Relaxed structures from a DFT study of AlF2I adsorbed on Al-terminated γ-TiAl(110)

They can include metastable forms and reference structures, such as a clean host or a free molecule. Learned potentials proposed many of the starting structures, and made any amorphous part.

A slab (Al49F2ITi36), relaxed in rev-vdW-DF2 with the first 48 atoms held:
88
Lattice="12.1905 0 0 -4.0635 11.2331 0 0 0 25" pbc="T T F"
Al 0 1.404 6
Al 4.064 1.404 6
Al 8.127 1.404 6
Al 0 4.212 6
Al 4.064 4.212 6
Al 8.127 4.212 6
Al 0 7.021 6
Al 4.064 7.021 6
Al 8.127 7.021 6
Al 0 9.829 6
Al 4.064 9.829 6
Al 8.127 9.829 6
Ti 2.032 0 7.404
Ti 6.095 0 7.404
Ti 10.159 0 7.404
Ti 2.032 2.808 7.404
Ti 6.095 2.808 7.404
Ti 10.159 2.808 7.404
Ti -2.032 5.617 7.404
Ti 2.032 5.617 7.404
Ti 6.095 5.617 7.404
Ti -2.032 8.425 7.404
Ti 2.032 8.425 7.404
Ti 6.095 8.425 7.404
Al 0 1.404 8.808
Al 4.064 1.404 8.808
Al 8.127 1.404 8.808
Al 0 4.212 8.808
Al 4.064 4.212 8.808
Al 8.127 4.212 8.808
Al 0 7.021 8.808
Al 4.064 7.021 8.808
Al 8.127 7.021 8.808
Al 0 9.829 8.808
Al 4.064 9.829 8.808
Al 8.127 9.829 8.808
Ti 2.032 0 10.212
Ti 6.095 0 10.212
Ti 10.159 0 10.212
Ti 2.032 2.808 10.212
Ti 6.095 2.808 10.212
Ti 10.159 2.808 10.212
Ti -2.032 5.617 10.212
Ti 2.032 5.617 10.212
Ti 6.095 5.617 10.212
Ti -2.032 8.425 10.212
Ti 2.032 8.425 10.212
Ti 6.095 8.425 10.212
Al 0.004 1.406 11.642
Al 4.057 1.402 11.639
Al 8.133 1.405 11.64
Al 0.002 4.217 11.631
Al 4.062 4.207 11.636
Al 8.126 4.207 11.636
Al 0.002 7.027 11.636
Al 4.064 7.024 11.637
Al 8.124 7.016 11.63
Al -0.005 9.83 11.638
Al 4.069 9.828 11.641
Al 8.131 9.828 11.642
Ti 2.035 2.804 13.047
Ti -2.034 5.626 13.034
Ti 2.041 5.616 13.041
Ti 6.085 5.607 13.039
Ti -2.03 8.429 13.043
Ti 2.005 0.001 13.089
Ti 6.104 0 13.054
Ti 10.176 0 13.059
Ti 6.088 2.798 13.06
Ti 10.176 2.812 13.062
Ti 2.028 8.434 13.059
Ti 6.112 8.421 13.064
Al -0.005 4.245 14.346
Al 8.117 6.989 14.347
Al 4.086 1.396 14.395
Al 8.141 1.403 14.378
Al 4.063 4.208 14.374
Al 8.128 4.208 14.358
Al 0.003 7.028 14.368
Al 4.066 7.022 14.364
Al 0.019 9.833 14.387
Al 4.077 9.831 14.377
Al -0.08 1.47 14.479
Al 8.049 9.765 14.481
Al 1.825 0.007 15.786
F 0.583 1.294 16.247
F -3.463 9.941 16.25
I 3.629 0.054 17.616

A slab (Al49F2ITi36), relaxed in rev-vdW-DF2 with the first 48 atoms held:
88
Lattice="12.1905 0 0 -4.0635 11.2331 0 0 0 25" pbc="T T F"
Al 0 1.404 6
Al 4.064 1.404 6
Al 8.127 1.404 6
Al 0 4.212 6
Al 4.064 4.212 6
Al 8.127 4.212 6
Al 0 7.021 6
Al 4.064 7.021 6
Al 8.127 7.021 6
Al 0 9.829 6
Al 4.064 9.829 6
Al 8.127 9.829 6
Ti 2.032 0 7.404
Ti 6.095 0 7.404
Ti 10.159 0 7.404
Ti 2.032 2.808 7.404
Ti 6.095 2.808 7.404
Ti 10.159 2.808 7.404
Ti -2.032 5.617 7.404
Ti 2.032 5.617 7.404
Ti 6.095 5.617 7.404
Ti -2.032 8.425 7.404
Ti 2.032 8.425 7.404
Ti 6.095 8.425 7.404
Al 0 1.404 8.808
Al 4.064 1.404 8.808
Al 8.127 1.404 8.808
Al 0 4.212 8.808
Al 4.064 4.212 8.808
Al 8.127 4.212 8.808
Al 0 7.021 8.808
Al 4.064 7.021 8.808
Al 8.127 7.021 8.808
Al 0 9.829 8.808
Al 4.064 9.829 8.808
Al 8.127 9.829 8.808
Ti 2.032 0 10.212
Ti 6.095 0 10.212
Ti 10.159 0 10.212
Ti 2.032 2.808 10.212
Ti 6.095 2.808 10.212
Ti 10.159 2.808 10.212
Ti -2.032 5.617 10.212
Ti 2.032 5.617 10.212
Ti 6.095 5.617 10.212
Ti -2.032 8.425 10.212
Ti 2.032 8.425 10.212
Ti 6.095 8.425 10.212
Al -0.003 1.404 11.63
Al 4.068 1.409 11.63
Al 8.125 1.401 11.635
Al -0.002 4.213 11.631
Al 4.064 4.222 11.643
Al 8.128 4.211 11.633
Al -0.006 7.026 11.648
Al 4.063 7.011 11.649
Al 8.134 7.026 11.648
Al 0 9.825 11.633
Al 4.063 9.822 11.637
Al 8.127 9.825 11.633
Ti 2.037 0.009 13.012
Ti 2.038 2.808 13.035
Ti 6.088 2.808 13.042
Ti 10.159 2.804 13.034
Ti -2.03 5.622 13.039
Ti 2.032 11.229 13.049
Ti 6.09 11.226 13.049
Ti 1.988 5.622 13.083
Ti 6.137 5.62 13.084
Ti -2.032 8.434 13.091
Ti 2.036 8.413 13.062
Ti 6.093 8.412 13.061
Al 0.015 9.85 14.349
Al 8.115 9.853 14.349
Al 0.002 1.396 14.355
Al 4.062 1.405 14.362
Al 8.126 1.399 14.358
Al -0.006 4.184 14.359
Al 4.061 4.217 14.365
Al 8.134 4.186 14.358
Al 4.063 7.008 14.387
Al 4.063 9.822 14.373
Al 0.052 6.991 14.516
Al 8.075 6.993 14.517
Al -2.03 8.243 15.82
F -0.627 7.152 16.288
F 8.756 7.152 16.287
I -2.025 10.046 17.634

A slab (Al49F2ITi36), relaxed in rev-vdW-DF2 with the first 48 atoms held:
88
Lattice="12.1905 0 0 -4.0635 11.2331 0 0 0 25" pbc="T T F"
Al 0 1.404 6
Al 4.064 1.404 6
Al 8.127 1.404 6
Al 0 4.212 6
Al 4.064 4.212 6
Al 8.127 4.212 6
Al 0 7.021 6
Al 4.064 7.021 6
Al 8.127 7.021 6
Al 0 9.829 6
Al 4.064 9.829 6
Al 8.127 9.829 6
Ti 2.032 0 7.404
Ti 6.095 0 7.404
Ti 10.159 0 7.404
Ti 2.032 2.808 7.404
Ti 6.095 2.808 7.404
Ti 10.159 2.808 7.404
Ti -2.032 5.617 7.404
Ti 2.032 5.617 7.404
Ti 6.095 5.617 7.404
Ti -2.032 8.425 7.404
Ti 2.032 8.425 7.404
Ti 6.095 8.425 7.404
Al 0 1.404 8.808
Al 4.064 1.404 8.808
Al 8.127 1.404 8.808
Al 0 4.212 8.808
Al 4.064 4.212 8.808
Al 8.127 4.212 8.808
Al 0 7.021 8.808
Al 4.064 7.021 8.808
Al 8.127 7.021 8.808
Al 0 9.829 8.808
Al 4.064 9.829 8.808
Al 8.127 9.829 8.808
Ti 2.032 0 10.212
Ti 6.095 0 10.212
Ti 10.159 0 10.212
Ti 2.032 2.808 10.212
Ti 6.095 2.808 10.212
Ti 10.159 2.808 10.212
Ti -2.032 5.617 10.212
Ti 2.032 5.617 10.212
Ti 6.095 5.617 10.212
Ti -2.032 8.425 10.212
Ti 2.032 8.425 10.212
Ti 6.095 8.425 10.212
Al -0.004 1.403 11.642
Al 4.057 1.403 11.64
Al 8.133 1.406 11.637
Al -0.003 4.213 11.641
Al 4.058 4.213 11.64
Al 8.132 4.212 11.638
Al 0.003 7.025 11.63
Al 4.064 7.018 11.636
Al 8.125 7.014 11.636
Al 0 9.834 11.636
Al 4.065 9.834 11.635
Al 8.126 9.824 11.631
Ti 10.156 0.003 13.044
Ti 10.155 5.612 13.046
Ti -2.03 8.415 13.034
Ti 2.042 8.434 13.038
Ti 6.086 8.425 13.041
Ti 6.102 0.01 13.058
Ti 2.016 2.807 13.059
Ti 6.086 2.808 13.052
Ti 10.183 2.81 13.087
Ti 2.018 5.621 13.062
Ti 6.099 5.607 13.059
Ti -2.05 11.229 13.064
Al 0.011 7.053 14.345
Al 8.13 9.797 14.347
Al 4.05 1.405 14.377
Al 8.107 1.411 14.384
Al 4.051 4.21 14.377
Al 8.103 4.207 14.397
Al 4.062 7.02 14.364
Al 8.123 7.013 14.369
Al 0 9.834 14.358
Al 4.065 9.834 14.373
Al 0.073 1.341 14.478
Al 0.086 4.277 14.473
Al 10.368 2.825 15.782
F 11.586 1.521 16.248
F -0.579 4.11 16.243
I 8.56 2.893 17.607

A slab (Al49F2ITi36), relaxed in rev-vdW-DF2 with the first 48 atoms held:
88
Lattice="12.1905 0 0 -4.0635 11.2331 0 0 0 25" pbc="T T F"
Al 0 1.404 6
Al 4.064 1.404 6
Al 8.127 1.404 6
Al 0 4.212 6
Al 4.064 4.212 6
Al 8.127 4.212 6
Al 0 7.021 6
Al 4.064 7.021 6
Al 8.127 7.021 6
Al 0 9.829 6
Al 4.064 9.829 6
Al 8.127 9.829 6
Ti 2.032 0 7.404
Ti 6.095 0 7.404
Ti 10.159 0 7.404
Ti 2.032 2.808 7.404
Ti 6.095 2.808 7.404
Ti 10.159 2.808 7.404
Ti -2.032 5.617 7.404
Ti 2.032 5.617 7.404
Ti 6.095 5.617 7.404
Ti -2.032 8.425 7.404
Ti 2.032 8.425 7.404
Ti 6.095 8.425 7.404
Al 0 1.404 8.808
Al 4.064 1.404 8.808
Al 8.127 1.404 8.808
Al 0 4.212 8.808
Al 4.064 4.212 8.808
Al 8.127 4.212 8.808
Al 0 7.021 8.808
Al 4.064 7.021 8.808
Al 8.127 7.021 8.808
Al 0 9.829 8.808
Al 4.064 9.829 8.808
Al 8.127 9.829 8.808
Ti 2.032 0 10.212
Ti 6.095 0 10.212
Ti 10.159 0 10.212
Ti 2.032 2.808 10.212
Ti 6.095 2.808 10.212
Ti 10.159 2.808 10.212
Ti -2.032 5.617 10.212
Ti 2.032 5.617 10.212
Ti 6.095 5.617 10.212
Ti -2.032 8.425 10.212
Ti 2.032 8.425 10.212
Ti 6.095 8.425 10.212
Al 0 1.407 11.637
Al 4.061 1.4 11.63
Al 8.129 1.411 11.636
Al 0.006 4.212 11.641
Al 4.067 4.212 11.641
Al 8.122 4.213 11.638
Al 0.006 7.021 11.641
Al 4.067 7.023 11.642
Al 8.12 7.019 11.639
Al -0.001 9.824 11.636
Al 4.065 9.834 11.631
Al 8.125 9.824 11.636
Ti 6.093 0.009 13.034
Ti 10.169 0 13.042
Ti 6.097 2.812 13.044
Ti 6.098 8.421 13.046
Ti -2.042 11.224 13.038
Ti 2.048 2.804 13.063
Ti 10.155 2.818 13.061
Ti -2.022 5.616 13.054
Ti 2.051 5.617 13.059
Ti 6.068 5.617 13.089
Ti -2.038 8.414 13.059
Ti 2.05 8.43 13.063
Al 4.053 1.372 14.346
Al 4.059 9.862 14.347
Al 0.003 1.405 14.364
Al 8.13 1.412 14.369
Al 0.014 4.215 14.378
Al 8.147 4.217 14.391
Al 0.015 7.019 14.378
Al 8.148 7.013 14.391
Al 0 9.824 14.358
Al 8.127 9.824 14.374
Al 3.984 4.148 14.48
Al 3.986 7.088 14.48
Al 5.888 5.616 15.788
F 4.653 4.324 16.249
F 4.655 6.909 16.25
I 7.693 5.616 17.617

A slab (Al49F2ITi36), relaxed in rev-vdW-DF2 with the first 48 atoms held:
88
Lattice="12.1905 0 0 -4.0635 11.2331 0 0 0 25" pbc="T T F"
Al 0 1.404 6
Al 4.064 1.404 6
Al 8.127 1.404 6
Al 0 4.212 6
Al 4.064 4.212 6
Al 8.127 4.212 6
Al 0 7.021 6
Al 4.064 7.021 6
Al 8.127 7.021 6
Al 0 9.829 6
Al 4.064 9.829 6
Al 8.127 9.829 6
Ti 2.032 0 7.404
Ti 6.095 0 7.404
Ti 10.159 0 7.404
Ti 2.032 2.808 7.404
Ti 6.095 2.808 7.404
Ti 10.159 2.808 7.404
Ti -2.032 5.617 7.404
Ti 2.032 5.617 7.404
Ti 6.095 5.617 7.404
Ti -2.032 8.425 7.404
Ti 2.032 8.425 7.404
Ti 6.095 8.425 7.404
Al 0 1.404 8.808
Al 4.064 1.404 8.808
Al 8.127 1.404 8.808
Al 0 4.212 8.808
Al 4.064 4.212 8.808
Al 8.127 4.212 8.808
Al 0 7.021 8.808
Al 4.064 7.021 8.808
Al 8.127 7.021 8.808
Al 0 9.829 8.808
Al 4.064 9.829 8.808
Al 8.127 9.829 8.808
Ti 2.032 0 10.212
Ti 6.095 0 10.212
Ti 10.159 0 10.212
Ti 2.032 2.808 10.212
Ti 6.095 2.808 10.212
Ti 10.159 2.808 10.212
Ti -2.032 5.617 10.212
Ti 2.032 5.617 10.212
Ti 6.095 5.617 10.212
Ti -2.032 8.425 10.212
Ti 2.032 8.425 10.212
Ti 6.095 8.425 10.212
Al -0.001 1.405 11.633
Al 4.063 1.394 11.643
Al 8.129 1.404 11.631
Al 0.002 4.216 11.634
Al 4.059 4.207 11.63
Al 8.13 4.213 11.63
Al 0.001 7.027 11.637
Al 4.063 7.025 11.633
Al 8.127 7.024 11.633
Al 0 9.839 11.649
Al 4.07 9.824 11.648
Al 8.12 9.824 11.648
Ti 2.039 2.808 13.042
Ti 6.089 2.809 13.035
Ti 10.159 2.813 13.034
Ti -2.026 5.624 13.049
Ti 2.031 5.621 13.049
Ti 6.09 5.607 13.012
Ti 6.093 11.227 13.039
Ti -2.028 8.438 13.061
Ti 2.028 8.437 13.061
Ti 6.094 8.416 13.091
Ti -2.073 11.23 13.084
Ti 2.076 11.228 13.082
Al 4.048 6.999 14.349
Al 8.139 6.997 14.347
Al -0.007 1.431 14.358
Al 4.066 1.399 14.365
Al 8.133 1.433 14.358
Al 0.001 4.217 14.358
Al 4.065 4.212 14.363
Al 8.126 4.22 14.355
Al 0.002 7.028 14.373
Al 0.001 9.842 14.387
Al 4.012 9.859 14.517
Al 8.179 9.857 14.516
Al 6.094 8.607 15.821
F 4.692 9.7 16.288
F 7.5 9.697 16.287
I 6.083 6.806 17.636
